Relaxed crystal structures

Bi4O5F2 (P21), relaxed in r2SCAN:
{"group": "P2_1", "cell": {"a": 12.21, "b": 5.305, "c": 12.335, "beta": 99.21}, "sites": [["Bi", "2a", 0.0718, 0, 0.238], ["Bi", "2a", 0.0798, 1.06, 0.937], ["Bi", "2a", 0.078, 0.0384, 0.5963], ["Bi", "2a", 0.2548, 0.5567, 0.4039], ["Bi", "2a", 0.2318, 0.5224, 0.1106], ["Bi", "2a", 0.2393, 0.5315, 0.7598], ["Bi", "2a", 0.3938, 0.0569, 0.269], ["Bi", "2a", 0.4366, 0.0258, 0.5725], ["O", "2a", 0.0524, 0.6152, 0.3129], ["O", "2a", 0.0792, 0.2903, 0.0828], ["O", "2a", 0.0799, 0.7783, 0.0929], ["O", "2a", 0.1885, 0.908, 0.7323], ["O", "2a", 0.1355, 0.4124, 0.6167], ["O", "2a", 0.1117, 0.4575, 0.8552], ["O", "2a", 0.2461, 0.3001, 0.2583], ["O", "2a", 0.2453, 0.7977, 0.2572], ["O", "2a", 0.4152, 0.7898, 0.4197], ["O", "2a", 0.4145, 0.2845, 0.4218], ["F", "2a", 0.2219, 0.0037, 0.4701], ["F", "2a", 0.2781, 0.093, 0.0545], ["F", "2a", 0.3822, 0.5837, 0.6281], ["F", "2a", 0.551, -0.0049, 0.7736]]}

BiOF (P4/nmm), relaxed in r2SCAN:
{"group": "P4/nmm", "origin": 2, "cell": {"a": 3.741, "c": 6.217}, "sites": [["Bi", "2c", 0.25, 0.25, 0.2077], ["O", "2a", 0.75, 0.25, 0], ["F", "2c", 0.25, 0.25, 0.6531]]}

AgTiO2F (I4/mcm), relaxed in r2SCAN:
{"group": "I4/mcm", "cell": {"a": 5.355, "c": 8.013}, "sites": [["Ag", "4b", 0, 0.5, 0.25], ["Ti", "4c", 0, 0, 0], ["F", "4a", 0, 0, 0.25], ["O", "8h", 0.203, 0.703, 0]]}

AgTiO2F (Ima2), relaxed in r2SCAN:
{"group": "Ima2", "cell": {"a": 5.595, "b": 5.551, "c": 7.5}, "sites": [["Ag", "4b", 0.25, 0.2369, 0], ["Ti", "4b", 0.25, 0.7131, 0.2437], ["O", "4a", 0, 0, 0.7018], ["O", "4b", 0.25, 0.683, 0.4883], ["F", "4a", 0, 0, 0.2771]]}

Zn6O5F2 (I-4m2), relaxed in r2SCAN:
{"group": "I-4m2", "cell": {"a": 3.268, "c": 29.131}, "sites": [["O", "2a", 0, 0, 0], ["Zn", "4f", 0, 0.5, 0.0381], ["O", "4e", 0, 0, 0.5762], ["Zn", "4f", 0, 0.5, 0.6144], ["O", "4e", 0, 0, 0.1525], ["Zn", "4f", 0, 0.5, 0.1901], ["F", "4e", 0, 0, 0.724]]}

Zn9O8F2 (P-4m2), relaxed in r2SCAN:
{"group": "P-4m2", "cell": {"a": 3.252, "c": 21.413}, "sites": [["Zn", "1a", 0, 0, 0], ["O", "2g", 0, 0.5, 0.0523], ["Zn", "2f", 0.5, 0.5, 0.1046], ["O", "2g", 0, 0.5, 0.8431], ["Zn", "2e", 0, 0, 0.2092], ["O", "2g", 0, 0.5, 0.2614], ["Zn", "2f", 0.5, 0.5, 0.3137], ["O", "2g", 0, 0.5, 0.634], ["Zn", "2e", 0, 0, 0.4176], ["F", "2g", 0, 0.5, 0.4641]]}

Zn5O4F2 (Pnnm), relaxed in r2SCAN:
{"group": "Pnnm", "cell": {"a": 16.71, "b": 4.704, "c": 3.223}, "sites": [["Zn", "2a", 0, 0, 0], ["Zn", "4g", 0.3855, 0.9205, 0], ["Zn", "4g", 0.1994, 0.9292, 0], ["O", "4g", 0.1064, 0.1916, 0], ["O", "4g", 0.2943, 0.1855, 0], ["F", "4g", 0.464, 0.2434, 0]]}

Zn5O4F2 (Pmn21), relaxed in r2SCAN:
{"group": "Pmn2_1", "cell": {"a": 3.205, "b": 17.15, "c": 4.641}, "sites": [["Zn", "2a", 0, 0.0686, 0], ["Zn", "2a", 0, 0.8195, 0.9292], ["Zn", "2a", 0, 0.2653, 0.9408], ["Zn", "2a", 0, 0.6379, 0.9402], ["Zn", "2a", 0, 0.4525, 0.9412], ["O", "2a", 0, 0.1725, 0.1975], ["O", "2a", 0, 0.7302, 0.1939], ["O", "2a", 0, 0.3593, 0.1914], ["O", "2a", 0, 0.5455, 0.1925], ["F", "2a", 0, 0.9746, 0.7305], ["F", "2a", 0, 0.8966, 0.246]]}

Zn5O4F2 (Cm), relaxed in r2SCAN:
{"group": "Cm", "cell": {"a": 16.76, "b": 3.295, "c": 5.246, "beta": 89.75}, "sites": [["Zn", "2a", 0.3333, 0, 0], ["Zn", "2a", 0.6674, 0, -0.012], ["Zn", "2a", 0.1322, 0, 0.508], ["Zn", "2a", 0.4487, 0, 0.5051], ["Zn", "2a", 0.7856, 0, 0.5006], ["F", "2a", 0.0084, 0, 0.4183], ["O", "2a", 0.3424, 0, 0.3755], ["O", "2a", 0.6761, 0, 0.366], ["O", "2a", 0.1289, 0, 0.8644], ["F", "2a", 0.444, 0, 0.8663], ["O", "2a", 0.7881, 0, 0.873]]}
